Relaxed structures from a DFT study of an adlayer of atomic Ni on Al/Ni-terminated NiAl(110)

They can include metastable forms and reference structures, such as a clean host or a free molecule. Learned potentials proposed many of the starting structures, and made any amorphous part.

A slab (Al32Ni48), relaxed in rev-vdW-DF2 with the first 32 atoms held:
80
Lattice="9.9787 0 0 -3.3262 9.408 0 0 0 22.5" pbc="T T F"
Ni 0 0 6
Al 2.495 0 6
Ni 4.989 0 6
Al 7.484 0 6
Al -0.832 2.352 6
Ni 1.663 2.352 6
Al 4.158 2.352 6
Ni 6.652 2.352 6
Ni -1.663 4.704 6
Al 0.832 4.704 6
Ni 3.326 4.704 6
Al 5.821 4.704 6
Al -2.495 7.056 6
Ni 0 7.056 6
Al 2.495 7.056 6
Ni 4.989 7.056 6
Al 0.832 1.176 8.037
Ni 3.326 1.176 8.037
Al 5.821 1.176 8.037
Ni 8.316 1.176 8.037
Ni 0 3.528 8.037
Al 2.495 3.528 8.037
Ni 4.989 3.528 8.037
Al 7.484 3.528 8.037
Al -0.832 5.88 8.037
Ni 1.663 5.88 8.037
Al 4.158 5.88 8.037
Ni 6.653 5.88 8.037
Ni -1.663 8.232 8.037
Al 0.832 8.232 8.037
Ni 3.326 8.232 8.037
Al 5.821 8.232 8.037
Al 0.844 4.694 10.04
Al 5.834 4.694 10.04
Al 2.478 7.037 10.023
Al 7.467 7.037 10.023
Ni 0.042 0.015 10.103
Al 2.534 0.01 10.094
Ni 5.031 0.015 10.103
Al 7.523 0.01 10.094
Al -0.806 2.333 10.068
Ni 1.687 2.338 10.094
Al 4.184 2.333 10.068
Ni 6.676 2.338 10.094
Ni -1.653 4.685 10.064
Ni 3.337 4.685 10.064
Ni -0.022 7.044 10.055
Ni 4.968 7.044 10.055
Ni 0.057 3.522 11.992
Ni 5.046 3.522 11.992
Ni 1.672 5.863 12.003
Ni 6.661 5.863 12.003
Ni -1.732 8.155 11.971
Ni 3.257 8.155 11.971
Ni 3.525 1.181 12.136
Ni 8.514 1.181 12.136
Al 2.558 3.523 12.123
Al 7.547 3.523 12.123
Al -0.815 5.849 12.121
Al 4.174 5.849 12.121
Al 0.778 8.187 12.092
Al 5.767 8.187 12.092
Al 1.021 1.142 12.241
Al 6.011 1.142 12.241
Ni -0.742 9.093 13.941
Ni 4.247 9.093 13.941
Ni -0.173 2.276 14.046
Ni 4.816 2.276 14.046
Ni -1.27 4.483 14.018
Ni 1.22 4.476 13.995
Ni 3.719 4.483 14.018
Ni 6.209 4.476 13.995
Ni -2.207 6.83 13.993
Ni 0.301 6.81 14.003
Ni 2.782 6.83 13.993
Ni 5.29 6.81 14.003
Ni -3.222 9.133 13.967
Ni 1.768 9.133 13.967
Ni 2.311 2.215 14.068
Ni 7.301 2.215 14.068

A slab (Al32Ni50, net moment 3.4 μB), relaxed in rev-vdW-DF2 with the first 32 atoms held:
82
Lattice="9.9787 0 0 -3.3262 9.408 0 0 0 22.5" pbc="T T F"
Ni 0 0 6
Al 2.495 0 6
Ni 4.989 0 6
Al 7.484 0 6
Al -0.832 2.352 6
Ni 1.663 2.352 6
Al 4.158 2.352 6
Ni 6.652 2.352 6
Ni -1.663 4.704 6
Al 0.832 4.704 6
Ni 3.326 4.704 6
Al 5.821 4.704 6
Al -2.495 7.056 6
Ni 0 7.056 6
Al 2.495 7.056 6
Ni 4.989 7.056 6
Al 0.832 1.176 8.037
Ni 3.326 1.176 8.037
Al 5.821 1.176 8.037
Ni 8.316 1.176 8.037
Ni 0 3.528 8.037
Al 2.495 3.528 8.037
Ni 4.989 3.528 8.037
Al 7.484 3.528 8.037
Al -0.832 5.88 8.037
Ni 1.663 5.88 8.037
Al 4.158 5.88 8.037
Ni 6.653 5.88 8.037
Ni -1.663 8.232 8.037
Al 0.832 8.232 8.037
Ni 3.326 8.232 8.037
Al 5.821 8.232 8.037
Ni 1.681 2.337 10.033
Al -0.816 2.373 10.015
Al 4.181 2.365 10.03
Al 0.825 4.687 10.016
Al -0.828 9.388 10.004
Ni 5.007 0.003 10.069
Al 7.481 0.012 10.076
Ni 6.669 2.388 10.073
Ni 3.337 4.734 10.115
Al 5.805 4.748 10.067
Ni 8.304 4.724 10.075
Ni -0.04 7.014 10.072
Al 2.477 7.047 10.094
Al 7.429 7.056 10.073
Ni 6.628 9.392 10.096
Ni 4.943 7.078 10.219
Ni 3.383 1.103 11.925
Ni -1.637 8.243 11.948
Ni 8.41 1.253 11.953
Ni 0.014 3.531 11.981
Ni 4.987 3.57 11.992
Ni 1.586 5.739 11.995
Ni 3.236 8.327 12.047
Al 0.888 1.169 12.077
Al 2.523 3.436 12.068
Al 7.473 3.601 12.127
Ni 6.526 5.951 12.075
Al 0.816 8.169 12.094
Al 5.826 1.265 12.159
Al -0.936 5.895 12.188
Al 5.723 8.311 12.383
Al 4.007 5.967 12.454
Ni 2.328 0.332 13.97
Ni 7.419 0.807 14.009
Ni 3.818 2.364 13.956
Ni 1.26 2.582 13.998
Ni 6.309 2.77 14.028
Ni 8.785 2.837 14.019
Ni 0.219 4.912 14.048
Ni -0.293 7.363 14.013
Ni 1.582 9.403 13.961
Ni -0.185 0.59 14.079
Ni 2.576 4.54 14.12
Ni 7.647 5.091 14.082
Ni 1.943 6.846 14.072
Ni -2.51 7.853 14.087
Ni 4.93 4.522 14.203
Ni 5.651 6.643 14.289
Ni 3.874 8.055 14.324
Ni 3.708 6.068 15.479

A slab (Al32Ni50, net moment 6.9 μB), relaxed in rev-vdW-DF2 with the first 32 atoms held:
82
Lattice="9.9787 0 0 -3.3262 9.408 0 0 0 22.5" pbc="T T F"
Ni 0 0 6
Al 2.495 0 6
Ni 4.989 0 6
Al 7.484 0 6
Al -0.832 2.352 6
Ni 1.663 2.352 6
Al 4.158 2.352 6
Ni 6.652 2.352 6
Ni -1.663 4.704 6
Al 0.832 4.704 6
Ni 3.326 4.704 6
Al 5.821 4.704 6
Al -2.495 7.056 6
Ni 0 7.056 6
Al 2.495 7.056 6
Ni 4.989 7.056 6
Al 0.832 1.176 8.037
Ni 3.326 1.176 8.037
Al 5.821 1.176 8.037
Ni 8.316 1.176 8.037
Ni 0 3.528 8.037
Al 2.495 3.528 8.037
Ni 4.989 3.528 8.037
Al 7.484 3.528 8.037
Al -0.832 5.88 8.037
Ni 1.663 5.88 8.037
Al 4.158 5.88 8.037
Ni 6.653 5.88 8.037
Ni -1.663 8.232 8.037
Al 0.832 8.232 8.037
Ni 3.326 8.232 8.037
Al 5.821 8.232 8.037
Ni -1.658 4.686 10.048
Al 0.841 4.686 10.034
Ni 3.332 4.686 10.048
Al 5.83 4.686 10.034
Ni -0.025 7.039 10.038
Al 2.475 7.044 10.015
Ni 4.965 7.039 10.038
Al 7.465 7.044 10.015
Ni 0.055 0.026 10.111
Al 2.539 0.017 10.103
Ni 5.045 0.026 10.111
Al 7.528 0.017 10.103
Al -0.802 2.335 10.074
Ni 1.687 2.332 10.112
Al 4.188 2.335 10.074
Ni 6.676 2.332 10.112
Ni 0.084 3.513 12.009
Ni 5.073 3.513 12.009
Ni 1.657 5.865 11.98
Ni 6.646 5.865 11.98
Ni -1.749 8.152 11.973
Ni 3.241 8.152 11.973
Ni 3.573 1.193 12.149
Ni 8.562 1.192 12.149
Al 2.575 3.539 12.11
Al 7.564 3.538 12.11
Al -0.829 5.852 12.092
Al 4.161 5.852 12.092
Al 0.758 8.183 12.054
Al 5.747 8.183 12.054
Al 1.071 1.13 12.336
Al 6.061 1.13 12.336
Ni -1.178 4.505 14.011
Ni 1.315 4.512 14.011
Ni 3.811 4.505 14.011
Ni 6.304 4.512 14.011
Ni -2.225 6.79 13.995
Ni 0.286 6.798 13.975
Ni 2.765 6.79 13.995
Ni 5.275 6.798 13.975
Ni 1.661 9.039 14.017
Ni 6.651 9.039 14.017
Ni -0.785 9.071 13.997
Ni 4.205 9.072 13.997
Ni -0.051 2.316 14.132
Ni 2.53 2.307 14.135
Ni 4.938 2.316 14.132
Ni 7.519 2.307 14.135
Ni 1.246 0.93 15.47
Ni 6.235 0.93 15.47

A slab (Al32Ni50, net moment 5.8 μB), relaxed in rev-vdW-DF2 with the first 32 atoms held:
82
Lattice="9.9787 0 0 -3.3262 9.408 0 0 0 22.5" pbc="T T F"
Ni 0 0 6
Al 2.495 0 6
Ni 4.989 0 6
Al 7.484 0 6
Al -0.832 2.352 6
Ni 1.663 2.352 6
Al 4.158 2.352 6
Ni 6.652 2.352 6
Ni -1.663 4.704 6
Al 0.832 4.704 6
Ni 3.326 4.704 6
Al 5.821 4.704 6
Al -2.495 7.056 6
Ni 0 7.056 6
Al 2.495 7.056 6
Ni 4.989 7.056 6
Al 0.832 1.176 8.037
Ni 3.326 1.176 8.037
Al 5.821 1.176 8.037
Ni 8.316 1.176 8.037
Ni 0 3.528 8.037
Al 2.495 3.528 8.037
Ni 4.989 3.528 8.037
Al 7.484 3.528 8.037
Al -0.832 5.88 8.037
Ni 1.663 5.88 8.037
Al 4.158 5.88 8.037
Ni 6.653 5.88 8.037
Ni -1.663 8.232 8.037
Al 0.832 8.232 8.037
Ni 3.326 8.232 8.037
Al 5.821 8.232 8.037
Ni 1.617 2.286 10.037
Al 9.135 2.333 10.046
Al 4.151 2.357 10.014
Al 0.839 4.699 10.014
Al 5.834 4.723 10.047
Ni 3.373 4.769 10.037
Al 2.509 7.074 10.047
Al -0.845 9.39 10.047
Al 7.48 0.003 10.073
Ni 6.654 2.365 10.087
Ni 8.314 4.691 10.087
Al -2.491 7.053 10.073
Ni 0.012 7.062 10.087
Ni 1.651 9.402 10.087
Ni 5.002 7.073 10.181
Ni 6.641 9.391 10.181
Ni 3.24 1.212 11.946
Ni 0.064 3.459 11.945
Al 2.495 3.527 11.914
Ni 4.925 3.597 11.945
Ni 1.75 5.843 11.946
Ni 8.27 1.238 12.011
Ni 6.699 5.819 12.011
Ni -1.59 8.21 12.011
Ni 3.254 8.255 12.011
Al 5.751 1.226 12.108
Al -0.761 5.83 12.108
Al 7.484 3.528 12.246
Al 0.832 8.232 12.25
Al 5.821 8.232 12.283
Al 0.755 1.068 12.482
Al 4.235 5.987 12.482
Ni 1.833 2.59 13.945
Ni 3.158 4.465 13.944
Ni 6.844 2.044 14.049
Ni 4.326 2.232 13.965
Ni 0.664 4.822 13.965
Ni 8.124 5.012 14.049
Ni 2.859 0.232 14.072
Ni -0.731 2.772 14.071
Ni 5.721 4.283 14.072
Ni 2.131 6.822 14.072
Ni -0.358 7.131 14.05
Ni 2.022 9.332 14.05
Ni 8.792 0.446 14.189
Ni 6.174 6.608 14.19
Ni 4.175 8.02 14.19
Ni -2.512 8.44 14.189
Ni 0.764 1.081 15.205
Ni 4.225 5.973 15.208

A slab (Al32Ni53, net moment 3.3 μB), relaxed in rev-vdW-DF2 with the first 32 atoms held:
85
Lattice="9.9787 0 0 -3.3262 9.408 0 0 0 22.5" pbc="T T F"
Ni 0 0 6
Al 2.495 0 6
Ni 4.989 0 6
Al 7.484 0 6
Al -0.832 2.352 6
Ni 1.663 2.352 6
Al 4.158 2.352 6
Ni 6.652 2.352 6
Ni -1.663 4.704 6
Al 0.832 4.704 6
Ni 3.326 4.704 6
Al 5.821 4.704 6
Al -2.495 7.056 6
Ni 0 7.056 6
Al 2.495 7.056 6
Ni 4.989 7.056 6
Al 0.832 1.176 8.037
Ni 3.326 1.176 8.037
Al 5.821 1.176 8.037
Ni 8.316 1.176 8.037
Ni 0 3.528 8.037
Al 2.495 3.528 8.037
Ni 4.989 3.528 8.037
Al 7.484 3.528 8.037
Al -0.832 5.88 8.037
Ni 1.663 5.88 8.037
Al 4.158 5.88 8.037
Ni 6.653 5.88 8.037
Ni -1.663 8.232 8.037
Al 0.832 8.232 8.037
Ni 3.326 8.232 8.037
Al 5.821 8.232 8.037
Ni -0.001 0.001 10.003
Al 4.16 2.384 10.009
Ni 6.655 2.351 10.003
Al 5.792 4.691 10.008
Al -2.465 7.068 10.009
Al -0.834 9.376 10.008
Al 7.494 0.014 10.065
Al 9.138 2.338 10.066
Ni 1.686 2.404 10.084
Ni -1.621 4.742 10.084
Al 0.846 4.725 10.11
Al 2.48 7.035 10.111
Ni 4.948 7.018 10.084
Ni 1.641 9.356 10.084
Ni 3.318 4.71 10.235
Ni 0.009 7.049 10.236
Ni 3.327 1.175 11.841
Ni 6.652 5.878 11.842
Al 0.849 1.169 11.98
Al 5.804 1.184 11.979
Ni -0.015 3.504 12.009
Ni 4.997 3.523 12
Al 7.471 3.541 11.98
Ni -1.667 8.237 11.999
Al 5.835 8.217 11.98
Ni 3.345 8.256 12.009
Ni 1.662 5.878 12.132
Ni 8.317 1.173 12.23
Al 2.507 3.47 12.463
Al -0.892 5.872 12.464
Al 4.214 5.888 12.462
Al 0.821 8.29 12.463
Ni 6.465 2.485 13.883
Ni -3.138 9.275 13.882
Ni 2.305 0.72 13.962
Ni 4.348 1.632 13.959
Ni 6.564 4.765 13.962
Ni 6.742 6.996 13.964
Ni 6.247 0.24 14.098
Ni 0.406 2.113 14.099
Ni 8.509 3.438 14.099
Ni 4.796 8.323 14.097
Ni 0.595 4.371 14.173
Ni 2.731 7.39 14.172
Ni 4.529 3.854 14.342
Ni 2.675 5.164 14.304
Ni 0.652 6.596 14.303
Ni -1.202 7.907 14.341
Ni 8.316 1.176 14.697
Ni 2.454 2.898 14.817
Ni -1.411 5.632 14.818
Ni 4.738 6.129 14.816
Ni 0.872 8.863 14.817

A slab (Al32Ni53, net moment 4.3 μB), relaxed in rev-vdW-DF2 with the first 32 atoms held:
85
Lattice="9.9787 0 0 -3.3262 9.408 0 0 0 22.5" pbc="T T F"
Ni 0 0 6
Al 2.495 0 6
Ni 4.989 0 6
Al 7.484 0 6
Al -0.832 2.352 6
Ni 1.663 2.352 6
Al 4.158 2.352 6
Ni 6.652 2.352 6
Ni -1.663 4.704 6
Al 0.832 4.704 6
Ni 3.326 4.704 6
Al 5.821 4.704 6
Al -2.495 7.056 6
Ni 0 7.056 6
Al 2.495 7.056 6
Ni 4.989 7.056 6
Al 0.832 1.176 8.037
Ni 3.326 1.176 8.037
Al 5.821 1.176 8.037
Ni 8.316 1.176 8.037
Ni 0 3.528 8.037
Al 2.495 3.528 8.037
Ni 4.989 3.528 8.037
Al 7.484 3.528 8.037
Al -0.832 5.88 8.037
Ni 1.663 5.88 8.037
Al 4.158 5.88 8.037
Ni 6.653 5.88 8.037
Ni -1.663 8.232 8.037
Al 0.832 8.232 8.037
Ni 3.326 8.232 8.037
Al 5.821 8.232 8.037
Al 7.503 0.057 10.039
Al 4.205 2.388 10.038
Al 0.853 4.689 10.049
Ni -0.032 7.011 10.001
Al 2.463 7.017 10.035
Al 7.461 7.071 10.046
Al -0.856 9.366 10.029
Ni 0.023 0.033 10.103
Ni 5.022 0.045 10.057
Ni 1.665 2.315 10.098
Al -0.827 2.353 10.065
Ni 3.349 4.737 10.099
Al 5.82 4.709 10.063
Ni 8.286 4.661 10.075
Ni 4.955 7.049 10.101
Ni 6.679 2.39 10.24
Ni 3.369 1.131 11.845
Ni 3.27 8.264 11.848
Al 0.811 8.198 11.945
Ni 0.058 3.494 11.982
Al 2.57 3.515 12.047
Al -0.873 5.825 11.986
Ni 6.599 5.924 11.978
Ni 8.349 1.234 12.057
Ni 5.03 3.583 12.054
Ni 1.621 5.84 12.117
Ni -1.677 8.184 12.094
Al 5.789 8.3 12.059
Al 0.967 1.187 12.367
Al 5.802 1.157 12.439
Al 4.124 6.019 12.358
Al 7.501 3.555 12.534
Ni -0.063 6.977 13.871
Ni 3.543 2.08 13.988
Ni 2.041 7.833 13.965
Ni 4.093 8.747 13.993
Ni 0.047 9.248 13.958
Ni 9.519 0.209 14.067
Ni -0.476 2.454 14.119
Ni 3.657 4.355 14.051
Ni -0.277 4.706 14.064
Ni 5.784 5.084 14.114
Ni 7.842 6.024 14.062
Ni 1.596 3.372 14.161
Ni 5.958 7.343 14.18
Ni 7.468 1.56 14.326
Ni 5.617 2.868 14.327
Ni -1.939 8.273 14.548
Ni 1.773 5.64 14.586
Ni 5.398 0.591 14.783
Ni 1.531 1.166 14.767
Ni 3.9 6.542 14.764
Ni 7.687 3.833 14.899

A slab (Al32Ni53, net moment 7.7 μB), relaxed in rev-vdW-DF2 with the first 32 atoms held:
85
Lattice="9.9787 0 0 -3.3262 9.408 0 0 0 22.5" pbc="T T F"
Ni 0 0 6
Al 2.495 0 6
Ni 4.989 0 6
Al 7.484 0 6
Al -0.832 2.352 6
Ni 1.663 2.352 6
Al 4.158 2.352 6
Ni 6.652 2.352 6
Ni -1.663 4.704 6
Al 0.832 4.704 6
Ni 3.326 4.704 6
Al 5.821 4.704 6
Al -2.495 7.056 6
Ni 0 7.056 6
Al 2.495 7.056 6
Ni 4.989 7.056 6
Al 0.832 1.176 8.037
Ni 3.326 1.176 8.037
Al 5.821 1.176 8.037
Ni 8.316 1.176 8.037
Ni 0 3.528 8.037
Al 2.495 3.528 8.037
Ni 4.989 3.528 8.037
Al 7.484 3.528 8.037
Al -0.832 5.88 8.037
Ni 1.663 5.88 8.037
Al 4.158 5.88 8.037
Ni 6.653 5.88 8.037
Ni -1.663 8.232 8.037
Al 0.832 8.232 8.037
Ni 3.326 8.232 8.037
Al 5.821 8.232 8.037
Al 2.528 0.012 10.036
Al 7.533 0.026 10.021
Al 4.171 2.322 10.038
Al -0.831 2.387 10.036
Al 0.799 4.707 10.039
Ni 3.294 4.659 10.05
Al -2.486 7.111 10.021
Ni 0.062 0.088 10.12
Ni 1.649 2.332 10.1
Ni 6.673 2.385 10.096
Al 5.77 4.659 10.088
Ni 8.246 4.698 10.093
Al 2.469 6.993 10.09
Ni 4.983 7.047 10.052
Ni 0.024 7.086 10.096
Ni 1.681 9.34 10.094
Ni 6.567 5.981 11.893
Ni 3.451 8.188 11.894
Ni 3.383 1.132 11.99
Al 5.912 1.102 12.033
Ni 8.345 1.302 11.994
Ni -0.061 3.566 11.99
Al -0.934 5.941 12.032
Ni -1.553 8.302 11.994
Ni 4.9 3.334 12.122
Al 2.467 3.487 12.08
Ni 1.505 5.727 12.13
Al 4.115 5.822 12.1
Al 5.906 8.351 12.095
Al 7.417 3.676 12.413
Al 0.995 8.218 12.413
Al 0.86 1.216 12.462
Ni 5.575 4.849 13.859
Ni 2.714 6.873 13.859
Ni 5.097 7.208 13.94
Ni 2.713 0.005 14.076
Ni 4.803 0.949 14.101
Ni 6.885 1.939 14.057
Ni 2.992 2.299 14.138
Ni -0.899 2.559 14.076
Ni 1.171 3.586 14.136
Ni 3.287 4.647 14.084
Ni -0.706 4.844 14.099
Ni 7.388 6.157 14.099
Ni -0.466 7.137 14.055
Ni 3.343 9.017 14.1
Ni 8.799 0.286 14.163
Ni -2.662 8.391 14.163
Ni 0.915 1.293 14.825
Ni 5.007 3.052 15.074
Ni 7.342 3.959 15.052
Ni 1.209 5.738 15.071
Ni 1.285 8.241 15.052

A slab (Al32Ni54, net moment 9.8 μB), relaxed in rev-vdW-DF2 with the first 32 atoms held:
86
Lattice="9.9787 0 0 -3.3262 9.408 0 0 0 22.5" pbc="T T F"
Ni 0 0 6
Al 2.495 0 6
Ni 4.989 0 6
Al 7.484 0 6
Al -0.832 2.352 6
Ni 1.663 2.352 6
Al 4.158 2.352 6
Ni 6.652 2.352 6
Ni -1.663 4.704 6
Al 0.832 4.704 6
Ni 3.326 4.704 6
Al 5.821 4.704 6
Al -2.495 7.056 6
Ni 0 7.056 6
Al 2.495 7.056 6
Ni 4.989 7.056 6
Al 0.832 1.176 8.037
Ni 3.326 1.176 8.037
Al 5.821 1.176 8.037
Ni 8.316 1.176 8.037
Ni 0 3.528 8.037
Al 2.495 3.528 8.037
Ni 4.989 3.528 8.037
Al 7.484 3.528 8.037
Al -0.832 5.88 8.037
Ni 1.663 5.88 8.037
Al 4.158 5.88 8.037
Ni 6.653 5.88 8.037
Ni -1.663 8.232 8.037
Al 0.832 8.232 8.037
Ni 3.326 8.232 8.037
Al 5.821 8.232 8.037
Al 4.148 2.324 10.005
Al 9.144 2.333 10.039
Ni 3.277 4.671 10.033
Al 5.797 4.709 10.002
Ni 8.277 4.662 10.049
Al -2.492 7.09 9.995
Al 2.504 0.02 10.087
Al 7.51 0.009 10.091
Ni 1.655 2.364 10.096
Ni 6.669 2.373 10.075
Al 0.813 4.728 10.082
Ni 0.022 7.095 10.075
Al 2.477 7.05 10.094
Ni 4.981 7.102 10.056
Ni 1.681 9.395 10.095
Ni -3.316 9.406 10.17
Ni 4.978 3.469 11.881
Ni 6.561 5.998 11.857
Ni 3.399 1.252 12.044
Ni -0.114 3.514 11.977
Al 4.103 5.85 11.984
Al -0.928 5.869 11.98
Ni -1.672 8.177 12
Al 5.939 1.185 12.087
Ni 8.419 1.22 12.058
Ni 3.335 8.225 12.054
Al 0.959 1.193 12.208
Al 2.422 3.584 12.16
Ni 1.576 5.923 12.18
Al 0.823 8.328 12.233
Al 7.384 3.675 12.332
Al 5.875 8.316 12.543
Ni 5.49 4.89 13.788
Ni -0.17 6.925 13.923
Ni 3.873 2.813 13.961
Ni -0.772 4.684 14.044
Ni 7.407 6.313 14.044
Ni 4.38 7.049 13.993
Ni 7.338 0.142 14.073
Ni 4.813 0.52 14.054
Ni 6.167 2.461 14.134
Ni 0.956 3.018 14.085
Ni 3.093 5.064 14.079
Ni -0.132 0.75 14.217
Ni 8.469 2.514 14.166
Ni 2.116 7.542 14.201
Ni 2.382 1.146 14.419
Ni -1.84 8.484 14.403
Ni 1.142 5.382 15.134
Ni 6.013 8.077 15.083
Ni 7.208 4.253 15.23
Ni 0.236 8.608 15.419
Ni 4.825 3.945 15.741
Ni 2.5 3.43 15.774
